Relaxed crystal structures

Ti4GaAlN2 (P-6m2), relaxed in r2SCAN:
{"group": "P-6m2", "cell": {"a": 2.987, "c": 13.445}, "sites": [["Ti", "2g", 0, 0, 0.3335], ["Ti", "2h", "1/3", "2/3", 0.1612], ["Ga", "1a", 0, 0, 0], ["Al", "1d", "1/3", "2/3", 0.5], ["N", "2i", "2/3", "1/3", 0.2469]]}

AlTi4N5 (P4/nmm), relaxed in r2SCAN:
{"group": "P4/nmm", "origin": 2, "cell": {"a": 2.971, "c": 21.01}, "sites": [["Al", "2c", 0.25, 0.25, 0.0472], ["N", "2c", 0.25, 0.25, 0.1431], ["Ti", "2c", 0.25, 0.25, 0.2471], ["N", "2c", 0.25, 0.25, 0.3486], ["Ti", "2c", 0.25, 0.25, 0.4505], ["N", "2c", 0.25, 0.25, 0.5513], ["Ti", "2c", 0.25, 0.25, 0.6522], ["N", "2c", 0.25, 0.25, 0.7521], ["Ti", "2c", 0.25, 0.25, 0.8507], ["N", "2c", 0.25, 0.25, 0.9535]]}

AlTi4N5 (R3m), relaxed in r2SCAN:
{"group": "R3m", "cell": {"a": 3.012, "c": 147.95}, "sites": [["N", "3a", 0, 0, 0], ["Al", "3a", 0, 0, 0.0125], ["N", "3a", 0, 0, 0.6838], ["Al", "3a", 0, 0, 0.6963], ["N", "3a", 0, 0, 0.0343], ["Al", "3a", 0, 0, 0.0468], ["N", "3a", 0, 0, 0.7181], ["Al", "3a", 0, 0, 0.7306], ["N", "3a", 0, 0, 0.0689], ["Ti", "3a", 0, 0, 0.4134], ["N", "3a", 0, 0, 0.7542], ["Ti", "3a", 0, 0, 0.0955], ["N", "3a", 0, 0, 0.4373], ["Ti", "3a", 0, 0, 0.779], ["N", "3a", 0, 0, 0.1204], ["Ti", "3a", 0, 0, 0.4619], ["N", "3a", 0, 0, 0.8036], ["Ti", "3a", 0, 0, 0.1452], ["N", "3a", 0, 0, 0.4867], ["Ti", "3a", 0, 0, 0.8282], ["N", "3a", 0, 0, 0.1698], ["Ti", "3a", 0, 0, 0.5114], ["N", "3a", 0, 0, 0.8529], ["Ti", "3a", 0, 0, 0.1944], ["N", "3a", 0, 0, 0.536], ["Ti", "3a", 0, 0, 0.8776], ["N", "3a", 0, 0, 0.2192], ["Ti", "3a", 0, 0, 0.5607], ["N", "3a", 0, 0, 0.9023], ["Ti", "3a", 0, 0, 0.2438], ["N", "3a", 0, 0, 0.5854], ["Ti", "3a", 0, 0, 0.927], ["N", "3a", 0, 0, 0.2685], ["Ti", "3a", 0, 0, 0.6101], ["N", "3a", 0, 0, 0.9516], ["Ti", "3a", 0, 0, 0.2932], ["N", "3a", 0, 0, 0.6347], ["Ti", "3a", 0, 0, 0.9762], ["N", "3a", 0, 0, 0.3178], ["Ti", "3a", 0, 0, 0.6597]]}

AlTi4N5 (P3m1), no spin, relaxed in r2SCAN:
{"group": "P3m1", "cell": {"a": 3.022, "c": 25.015}, "sites": [["N", "1a", 0, 0, 0], ["Al", "1a", 0, 0, 0.0747], ["N", "1b", "1/3", "2/3", 0.1008], ["Al", "1b", "1/3", "2/3", 0.1758], ["N", "1a", 0, 0, 0.2011], ["Ti", "1a", 0, 0, 0.2808], ["N", "1c", "2/3", "1/3", 0.3255], ["Ti", "1b", "1/3", "2/3", 0.3747], ["N", "1a", 0, 0, 0.4236], ["Ti", "1c", "2/3", "1/3", 0.4725], ["N", "1b", "1/3", "2/3", 0.5207], ["Ti", "1a", 0, 0, 0.5691], ["N", "1c", "2/3", "1/3", 0.6178], ["Ti", "1b", "1/3", "2/3", 0.6664], ["N", "1a", 0, 0, 0.7148], ["Ti", "1c", "2/3", "1/3", 0.7635], ["N", "1b", "1/3", "2/3", 0.8116], ["Ti", "1a", 0, 0, 0.86], ["N", "1c", "2/3", "1/3", 0.9088], ["Ti", "1b", "1/3", "2/3", 0.9597]]}

Al2Ti8N9 (P3m1), no spin, relaxed in r2SCAN:
{"group": "P3m1", "cell": {"a": 3.009, "c": 24.563}, "sites": [["N", "1a", 0, 0, 0], ["Al", "1a", 0, 0, 0.0758], ["N", "1b", "1/3", "2/3", 0.1024], ["Al", "1b", "1/3", "2/3", 0.1791], ["Ti", "1a", 0, 0, 0.2652], ["N", "1c", "2/3", "1/3", 0.3113], ["Ti", "1b", "1/3", "2/3", 0.361], ["N", "1a", 0, 0, 0.4113], ["Ti", "1c", "2/3", "1/3", 0.4619], ["N", "1b", "1/3", "2/3", 0.5104], ["Ti", "1a", 0, 0, 0.5598], ["N", "1c", "2/3", "1/3", 0.6098], ["Ti", "1b", "1/3", "2/3", 0.6593], ["N", "1a", 0, 0, 0.7086], ["Ti", "1c", "2/3", "1/3", 0.7583], ["N", "1b", "1/3", "2/3", 0.8076], ["Ti", "1a", 0, 0, 0.8569], ["N", "1c", "2/3", "1/3", 0.9068], ["Ti", "1b", "1/3", "2/3", 0.9586]]}

Ti20Al12N13 (P3m1), relaxed in r2SCAN:
{"group": "P3m1", "cell": {"a": 2.993, "c": 73.664}, "sites": [["N", "1a", 0, 0, 0], ["Al", "1a", 0, 0, 0.0252], ["N", "1b", "1/3", "2/3", 0.0344], ["Al", "1b", "1/3", "2/3", 0.0598], ["N", "1a", 0, 0, 0.0688], ["Al", "1a", 0, 0, 0.0943], ["Ti", "1b", "1/3", "2/3", 0.1232], ["N", "1c", "2/3", "1/3", 0.139], ["Ti", "1a", 0, 0, 0.1549], ["Al", "1b", "1/3", "2/3", 0.1852], ["Ti", "1a", 0, 0, 0.2155], ["N", "1c", "2/3", "1/3", 0.2312], ["Ti", "1b", "1/3", "2/3", 0.247], ["Al", "1a", 0, 0, 0.2773], ["Ti", "1b", "1/3", "2/3", 0.3077], ["N", "1c", "2/3", "1/3", 0.3234], ["Ti", "1a", 0, 0, 0.3391], ["Al", "1b", "1/3", "2/3", 0.3695], ["Ti", "1a", 0, 0, 0.3999], ["N", "1c", "2/3", "1/3", 0.4156], ["Ti", "1b", "1/3", "2/3", 0.4313], ["Al", "1a", 0, 0, 0.4617], ["Ti", "1b", "1/3", "2/3", 0.492], ["N", "1c", "2/3", "1/3", 0.5078], ["Ti", "1a", 0, 0, 0.5235], ["Al", "1b", "1/3", "2/3", 0.5539], ["Ti", "1a", 0, 0, 0.5842], ["N", "1c", "2/3", "1/3", 0.6], ["Ti", "1b", "1/3", "2/3", 0.6157], ["Al", "1a", 0, 0, 0.6461], ["Ti", "1b", "1/3", "2/3", 0.6764], ["N", "1c", "2/3", "1/3", 0.6921], ["Ti", "1a", 0, 0, 0.7079], ["Al", "1b", "1/3", "2/3", 0.7382], ["Ti", "1a", 0, 0, 0.7686], ["N", "1c", "2/3", "1/3", 0.7843], ["Ti", "1b", "1/3", "2/3", 0.8001], ["Al", "1a", 0, 0, 0.8304], ["Ti", "1b", "1/3", "2/3", 0.8608], ["N", "1c", "2/3", "1/3", 0.8765], ["Ti", "1a", 0, 0, 0.8922], ["Al", "1b", "1/3", "2/3", 0.9227], ["Ti", "1a", 0, 0, 0.9529], ["N", "1c", "2/3", "1/3", 0.9684], ["Ti", "1b", "1/3", "2/3", 0.986]]}

Ti28Al16N17 (P3m1), relaxed in r2SCAN:
{"group": "P3m1", "cell": {"a": 2.989, "c": 100.903}, "sites": [["N", "1a", 0, 0, 0], ["Al", "1a", 0, 0, 0.0184], ["N", "1b", "1/3", "2/3", 0.0251], ["Al", "1b", "1/3", "2/3", 0.0436], ["N", "1a", 0, 0, 0.0503], ["Al", "1a", 0, 0, 0.0689], ["Ti", "1b", "1/3", "2/3", 0.0899], ["N", "1c", "2/3", "1/3", 0.1015], ["Ti", "1a", 0, 0, 0.1131], ["Al", "1b", "1/3", "2/3", 0.1353], ["Ti", "1a", 0, 0, 0.1575], ["N", "1c", "2/3", "1/3", 0.1689], ["Ti", "1b", "1/3", "2/3", 0.1804], ["Al", "1a", 0, 0, 0.2026], ["Ti", "1b", "1/3", "2/3", 0.2248], ["N", "1c", "2/3", "1/3", 0.2363], ["Ti", "1a", 0, 0, 0.2478], ["Al", "1b", "1/3", "2/3", 0.27], ["Ti", "1a", 0, 0, 0.2922], ["N", "1c", "2/3", "1/3", 0.3036], ["Ti", "1b", "1/3", "2/3", 0.3151], ["Al", "1a", 0, 0, 0.3373], ["Ti", "1b", "1/3", "2/3", 0.3595], ["N", "1c", "2/3", "1/3", 0.371], ["Ti", "1a", 0, 0, 0.3825], ["Al", "1b", "1/3", "2/3", 0.4047], ["Ti", "1a", 0, 0, 0.4268], ["N", "1c", "2/3", "1/3", 0.4383], ["Ti", "1b", "1/3", "2/3", 0.4498], ["Al", "1a", 0, 0, 0.472], ["Ti", "1b", "1/3", "2/3", 0.4942], ["N", "1c", "2/3", "1/3", 0.5057], ["Ti", "1a", 0, 0, 0.5172], ["Al", "1b", "1/3", "2/3", 0.5394], ["Ti", "1a", 0, 0, 0.5615], ["N", "1c", "2/3", "1/3", 0.573], ["Ti", "1b", "1/3", "2/3", 0.5845], ["Al", "1a", 0, 0, 0.6067], ["Ti", "1b", "1/3", "2/3", 0.6289], ["N", "1c", "2/3", "1/3", 0.6404], ["Ti", "1a", 0, 0, 0.6519], ["Al", "1b", "1/3", "2/3", 0.674], ["Ti", "1a", 0, 0, 0.6962], ["N", "1c", "2/3", "1/3", 0.7077], ["Ti", "1b", "1/3", "2/3", 0.7192], ["Al", "1a", 0, 0, 0.7414], ["Ti", "1b", "1/3", "2/3", 0.7636], ["N", "1c", "2/3", "1/3", 0.7751], ["Ti", "1a", 0, 0, 0.7866], ["Al", "1b", "1/3", "2/3", 0.8088], ["Ti", "1a", 0, 0, 0.8309], ["N", "1c", "2/3", "1/3", 0.8424], ["Ti", "1b", "1/3", "2/3", 0.8539], ["Al", "1a", 0, 0, 0.8761], ["Ti", "1b", "1/3", "2/3", 0.8983], ["N", "1c", "2/3", "1/3", 0.9098], ["Ti", "1a", 0, 0, 0.9212], ["Al", "1b", "1/3", "2/3", 0.9436], ["Ti", "1a", 0, 0, 0.9656], ["N", "1c", "2/3", "1/3", 0.9769], ["Ti", "1b", "1/3", "2/3", 0.9897]]}

Ti36Al20N21 (P3m1), relaxed in r2SCAN:
{"group": "P3m1", "cell": {"a": 2.986, "c": 128.141}, "sites": [["N", "1a", 0, 0, 0], ["Al", "1a", 0, 0, 0.0145], ["N", "1b", "1/3", "2/3", 0.0198], ["Al", "1b", "1/3", "2/3", 0.0344], ["N", "1a", 0, 0, 0.0396], ["Al", "1a", 0, 0, 0.0542], ["Ti", "1b", "1/3", "2/3", 0.0708], ["N", "1c", "2/3", "1/3", 0.08], ["Ti", "1a", 0, 0, 0.0891], ["Al", "1b", "1/3", "2/3", 0.1066], ["Ti", "1a", 0, 0, 0.124], ["N", "1c", "2/3", "1/3", 0.1331], ["Ti", "1b", "1/3", "2/3", 0.1421], ["Al", "1a", 0, 0, 0.1596], ["Ti", "1b", "1/3", "2/3", 0.1771], ["N", "1c", "2/3", "1/3", 0.1861], ["Ti", "1a", 0, 0, 0.1952], ["Al", "1b", "1/3", "2/3", 0.2127], ["Ti", "1a", 0, 0, 0.2302], ["N", "1c", "2/3", "1/3", 0.2392], ["Ti", "1b", "1/3", "2/3", 0.2483], ["Al", "1a", 0, 0, 0.2657], ["Ti", "1b", "1/3", "2/3", 0.2832], ["N", "1c", "2/3", "1/3", 0.2923], ["Ti", "1a", 0, 0, 0.3013], ["Al", "1b", "1/3", "2/3", 0.3188], ["Ti", "1a", 0, 0, 0.3363], ["N", "1c", "2/3", "1/3", 0.3453], ["Ti", "1b", "1/3", "2/3", 0.3544], ["Al", "1a", 0, 0, 0.3719], ["Ti", "1b", "1/3", "2/3", 0.3893], ["N", "1c", "2/3", "1/3", 0.3984], ["Ti", "1a", 0, 0, 0.4074], ["Al", "1b", "1/3", "2/3", 0.4249], ["Ti", "1a", 0, 0, 0.4424], ["N", "1c", "2/3", "1/3", 0.4514], ["Ti", "1b", "1/3", "2/3", 0.4605], ["Al", "1a", 0, 0, 0.478], ["Ti", "1b", "1/3", "2/3", 0.4954], ["N", "1c", "2/3", "1/3", 0.5045], ["Ti", "1a", 0, 0, 0.5136], ["Al", "1b", "1/3", "2/3", 0.531], ["Ti", "1a", 0, 0, 0.5485], ["N", "1c", "2/3", "1/3", 0.5576], ["Ti", "1b", "1/3", "2/3", 0.5666], ["Al", "1a", 0, 0, 0.5841], ["Ti", "1b", "1/3", "2/3", 0.6016], ["N", "1c", "2/3", "1/3", 0.6106], ["Ti", "1a", 0, 0, 0.6197], ["Al", "1b", "1/3", "2/3", 0.6371], ["Ti", "1a", 0, 0, 0.6546], ["N", "1c", "2/3", "1/3", 0.6637], ["Ti", "1b", "1/3", "2/3", 0.6727], ["Al", "1a", 0, 0, 0.6902], ["Ti", "1b", "1/3", "2/3", 0.7077], ["N", "1c", "2/3", "1/3", 0.7167], ["Ti", "1a", 0, 0, 0.7258], ["Al", "1b", "1/3", "2/3", 0.7433], ["Ti", "1a", 0, 0, 0.7607], ["N", "1c", "2/3", "1/3", 0.7698], ["Ti", "1b", "1/3", "2/3", 0.7788], ["Al", "1a", 0, 0, 0.7963], ["Ti", "1b", "1/3", "2/3", 0.8138], ["N", "1c", "2/3", "1/3", 0.8228], ["Ti", "1a", 0, 0, 0.8319], ["Al", "1b", "1/3", "2/3", 0.8494], ["Ti", "1a", 0, 0, 0.8668], ["N", "1c", "2/3", "1/3", 0.8759], ["Ti", "1b", "1/3", "2/3", 0.8849], ["Al", "1a", 0, 0, 0.9024], ["Ti", "1b", "1/3", "2/3", 0.9199], ["N", "1c", "2/3", "1/3", 0.929], ["Ti", "1a", 0, 0, 0.938], ["Al", "1b", "1/3", "2/3", 0.9555], ["Ti", "1a", 0, 0, 0.9729], ["N", "1c", "2/3", "1/3", 0.9818], ["Ti", "1b", "1/3", "2/3", 0.9919]]}

Ti36Al20N21 (P-3m1), relaxed in r2SCAN:
{"group": "P-3m1", "cell": {"a": 2.973, "c": 127.966}, "sites": [["N", "1a", 0, 0, 0], ["Ti", "2d", "1/3", "2/3", 0.0099], ["N", "2d", "2/3", "1/3", 0.0193], ["Ti", "2c", 0, 0, 0.0283], ["Al", "2d", "1/3", "2/3", 0.0458], ["Ti", "2c", 0, 0, 0.0633], ["N", "2d", "2/3", "1/3", 0.0723], ["Ti", "2d", "1/3", "2/3", 0.0817], ["N", "2c", 0, 0, 0.0916], ["Ti", "2d", "2/3", "1/3", 0.1014], ["N", "2d", "1/3", "2/3", 0.1108], ["Ti", "2c", 0, 0, 0.1198], ["Al", "2d", "2/3", "1/3", 0.1374], ["Ti", "2c", 0, 0, 0.1549], ["N", "2d", "1/3", "2/3", 0.164], ["Ti", "2d", "2/3", "1/3", 0.1731], ["Al", "2c", 0, 0, 0.1906], ["Ti", "2d", "2/3", "1/3", 0.2081], ["N", "2d", "1/3", "2/3", 0.2172], ["Ti", "2c", 0, 0, 0.2263], ["Al", "2d", "2/3", "1/3", 0.2438], ["Ti", "2c", 0, 0, 0.2613], ["N", "2d", "1/3", "2/3", 0.2704], ["Ti", "2d", "2/3", "1/3", 0.2795], ["Al", "2c", 0, 0, 0.297], ["Ti", "2d", "2/3", "1/3", 0.3145], ["N", "2d", "1/3", "2/3", 0.3236], ["Ti", "2c", 0, 0, 0.3327], ["Al", "2d", "2/3", "1/3", 0.3502], ["Ti", "2c", 0, 0, 0.3677], ["N", "2d", "1/3", "2/3", 0.3768], ["Ti", "2d", "2/3", "1/3", 0.3859], ["Al", "2c", 0, 0, 0.4034], ["Ti", "2d", "2/3", "1/3", 0.4209], ["N", "2d", "1/3", "2/3", 0.43], ["Ti", "2c", 0, 0, 0.4392], ["Al", "2d", "2/3", "1/3", 0.4564], ["Al", "2c", 0, 0, 0.4738], ["Al", "2d", "1/3", "2/3", 0.4912]]}
